Relaxed surfaces of Pd11Sb2As2 (Fd-3m)

Miller indices refer to the conventional cell with roughly a = 12.3 Å. A slab's termination, or an adsorbate's site, needn't be the most stable one. Unless it was free, the lattice is the bulk crystal's, which may come from another functional.

A (111) slab (4 As, 22 Pd and 4 Sb atoms), relaxed in RPBE with the first 15 atoms held:
30
Lattice="8.9037 0 0 -4.4518 7.7108 0 0 0 20.3744" pbc="T T F"
Pd -2.226 6.426 6.002
Pd 0.127 2.644 6.292
Pd 4.325 2.644 6.292
Pd 2.226 6.279 6.292
As 2.226 1.275 6.761
Sb 6.678 1.285 6.842
As -0.009 5.146 6.761
As 4.461 5.146 6.761
Pd -2.226 4.154 7.536
Pd -4.193 7.561 7.536
Pd -0.259 7.561 7.536
Pd 2.226 3.855 7.707
Pd -0.653 2.193 8.883
Pd 5.105 2.193 8.883
Pd 2.226 7.18 8.883
Pd 2.226 1.545 9.239
Pd 0.225 5.011 9.239
Pd 4.227 5.011 9.239
Pd -2.226 6.426 9.37
As 2.226 3.855 10.318
Sb 4.474 0.013 10.504
Sb 8.882 0.013 10.504
Sb 6.678 3.83 10.504
Pd 6.678 1.285 11.3
Pd 0.369 2.783 11.466
Pd 4.083 2.783 11.466
Pd 2.226 6 11.466
Pd 2.226 0.453 11.877
Pd -0.721 5.557 11.877
Pd 5.172 5.557 11.877

A (111) slab (4 As, 22 Pd and 4 Sb atoms), relaxed in RPBE with the first 15 atoms held:
30
Lattice="8.9037 0 0 -4.4518 7.7108 0 0 0 20.3744" pbc="T T F"
Pd 2.226 0.446 5.966
Pd -0.727 5.56 5.966
Pd 5.179 5.56 5.966
Pd 0.342 2.768 6.381
Pd 4.11 2.768 6.381
Pd 2.226 6.031 6.381
Pd 6.678 1.285 6.575
Sb 4.47 0.011 7.359
Sb 8.885 0.011 7.359
Sb 6.678 3.834 7.359
As 2.226 3.855 7.476
Pd -2.226 6.426 8.458
Pd 2.226 1.594 8.568
Pd 0.267 4.986 8.568
Pd 4.185 4.986 8.568
Pd -0.674 2.181 8.896
Pd 5.125 2.181 8.896
Pd 2.226 7.204 8.896
Pd 2.226 3.855 10.251
Pd -2.226 4.143 10.314
Pd -4.203 7.567 10.314
Pd -0.249 7.567 10.314
Sb 6.678 1.285 10.977
As 2.226 1.277 11.107
As -0.007 5.144 11.107
As 4.458 5.144 11.107
Pd 0.091 2.623 11.53
Pd 4.361 2.623 11.53
Pd 2.226 6.321 11.53
Pd -2.226 6.426 11.838

A (111) slab with H added as an adsorbate (4 As, 1 H, 22 Pd and 4 Sb atoms), relaxed in RPBE with the first 15 atoms held:
31
Lattice="8.9037 0 0 -4.4518 7.7108 0 0 0 20.3744" pbc="T T F"
Pd -2.226 6.426 6.002
Pd 0.127 2.644 6.292
Pd 4.325 2.644 6.292
Pd 2.226 6.279 6.292
As 2.226 1.275 6.761
Sb 6.678 1.285 6.842
As -0.009 5.146 6.761
As 4.461 5.146 6.761
Pd -2.226 4.154 7.536
Pd -4.193 7.561 7.536
Pd -0.259 7.561 7.536
Pd 2.226 3.855 7.707
Pd -0.653 2.193 8.883
Pd 5.105 2.193 8.883
Pd 2.226 7.18 8.883
Pd 2.226 1.547 9.263
Pd 0.227 5.01 9.263
Pd 4.225 5.01 9.263
Pd -2.226 6.426 9.301
As 2.226 3.855 10.3
Sb 4.463 0.006 10.494
Sb 8.893 0.006 10.494
Sb 6.678 3.843 10.494
Pd 6.678 1.285 11.292
Pd 0.382 2.791 11.458
Pd 4.07 2.791 11.458
Pd 2.226 5.985 11.458
Pd 2.226 0.415 11.937
Pd -0.754 5.576 11.937
Pd 5.206 5.576 11.937
H -2.226 6.426 12.711

A (111) slab with H added as an adsorbate (4 As, 1 H, 22 Pd and 4 Sb atoms), relaxed in RPBE with the first 15 atoms held:
31
Lattice="8.9037 0 0 -4.4518 7.7108 0 0 0 20.3744" pbc="T T F"
Pd -2.226 6.426 6.002
Pd 0.127 2.644 6.292
Pd 4.325 2.644 6.292
Pd 2.226 6.279 6.292
As 2.226 1.275 6.761
Sb 6.678 1.285 6.842
As -0.009 5.146 6.761
As 4.461 5.146 6.761
Pd -2.226 4.154 7.536
Pd -4.193 7.561 7.536
Pd -0.259 7.561 7.536
Pd 2.226 3.855 7.707
Pd -0.653 2.193 8.883
Pd 5.105 2.193 8.883
Pd 2.226 7.18 8.883
Pd 2.206 1.553 9.239
Pd 0.222 4.989 9.239
Pd 4.213 5.002 9.247
Pd -2.198 6.442 9.357
As 2.2 3.84 10.336
Sb 6.658 3.862 10.448
Sb 4.447 7.688 10.447
Sb 4.498 0.028 10.529
Pd 6.746 1.325 11.382
Pd 4.083 2.792 11.471
Pd 2.234 5.995 11.471
Pd 0.314 2.754 11.561
Pd 2.225 0.464 11.865
Pd -0.712 5.553 11.865
Pd 5.181 5.561 11.872
H -0.985 1.997 12.518

A (111) slab with H added as an adsorbate (4 As, 1 H, 22 Pd and 4 Sb atoms), relaxed in RPBE with the first 15 atoms held:
31
Lattice="8.9037 0 0 -4.4518 7.7108 0 0 0 20.3744" pbc="T T F"
Pd -2.226 6.426 6.002
Pd 0.127 2.644 6.292
Pd 4.325 2.644 6.292
Pd 2.226 6.279 6.292
As 2.226 1.275 6.761
Sb 6.678 1.285 6.842
As -0.009 5.146 6.761
As 4.461 5.146 6.761
Pd -2.226 4.154 7.536
Pd -4.193 7.561 7.536
Pd -0.259 7.561 7.536
Pd 2.226 3.855 7.707
Pd -0.653 2.193 8.883
Pd 5.105 2.193 8.883
Pd 2.226 7.18 8.883
Pd 2.226 1.556 9.244
Pd 0.234 5.005 9.244
Pd 4.218 5.005 9.244
Pd -2.226 6.426 9.35
As 2.226 3.855 10.346
Sb 4.458 0.003 10.479
Sb 8.898 0.003 10.479
Sb 6.678 3.849 10.479
Pd 6.678 1.285 11.35
Pd 0.361 2.779 11.48
Pd 4.091 2.779 11.48
Pd 2.226 6.009 11.48
Pd 2.226 0.444 11.878
Pd -0.728 5.561 11.878
Pd 5.18 5.561 11.878
H 6.678 1.285 12.936

A (111) slab with S added as an adsorbate (4 As, 22 Pd, 1 S and 4 Sb atoms), relaxed in RPBE with the first 15 atoms held:
31
Lattice="8.9037 0 0 -4.4518 7.7108 0 0 0 20.3744" pbc="T T F"
Pd -2.226 6.426 6.002
Pd 0.127 2.644 6.292
Pd 4.325 2.644 6.292
Pd 2.226 6.279 6.292
As 2.226 1.275 6.761
Sb 6.678 1.285 6.842
As -0.009 5.146 6.761
As 4.461 5.146 6.761
Pd -2.226 4.154 7.536
Pd -4.193 7.561 7.536
Pd -0.259 7.561 7.536
Pd 2.226 3.855 7.707
Pd -0.653 2.193 8.883
Pd 5.105 2.193 8.883
Pd 2.226 7.18 8.883
Pd 2.226 1.559 9.278
Pd 0.237 5.004 9.278
Pd 4.214 5.004 9.278
Pd -2.226 6.426 9.379
As 2.226 3.855 10.362
Sb 4.459 0.004 10.494
Sb 8.896 0.004 10.494
Sb 6.678 3.847 10.494
Pd 6.678 1.285 11.288
Pd 0.346 2.771 11.447
Pd 4.105 2.77 11.447
Pd 2.225 6.026 11.447
Pd 2.225 0.49 11.988
Pd -0.689 5.538 11.988
Pd 5.14 5.538 11.988
S -2.227 6.425 13.526

A (111) slab with S added as an adsorbate (4 As, 22 Pd, 1 S and 4 Sb atoms), relaxed in RPBE with the first 15 atoms held:
31
Lattice="8.9037 0 0 -4.4518 7.7108 0 0 0 20.3744" pbc="T T F"
Pd -2.226 6.426 6.002
Pd 0.127 2.644 6.292
Pd 4.325 2.644 6.292
Pd 2.226 6.279 6.292
As 2.226 1.275 6.761
Sb 6.678 1.285 6.842
As -0.009 5.146 6.761
As 4.461 5.146 6.761
Pd -2.226 4.154 7.536
Pd -4.193 7.561 7.536
Pd -0.259 7.561 7.536
Pd 2.226 3.855 7.707
Pd -0.653 2.193 8.883
Pd 5.105 2.193 8.883
Pd 2.226 7.18 8.883
Pd 2.244 1.528 9.235
Pd 0.22 5.034 9.235
Pd 4.233 5.014 9.249
Pd -2.243 6.416 9.424
As 2.216 3.85 10.248
Sb 4.476 0.014 10.483
Sb 0.012 0.05 10.477
Sb -2.176 3.841 10.477
Pd 6.684 1.289 11.259
Pd 0.377 2.788 11.442
Pd 4.075 2.826 11.588
Pd 2.259 5.971 11.588
Pd 2.258 0.489 11.887
Pd -0.673 5.567 11.887
Pd 5.248 5.6 11.935
S 3.51 4.597 13.088
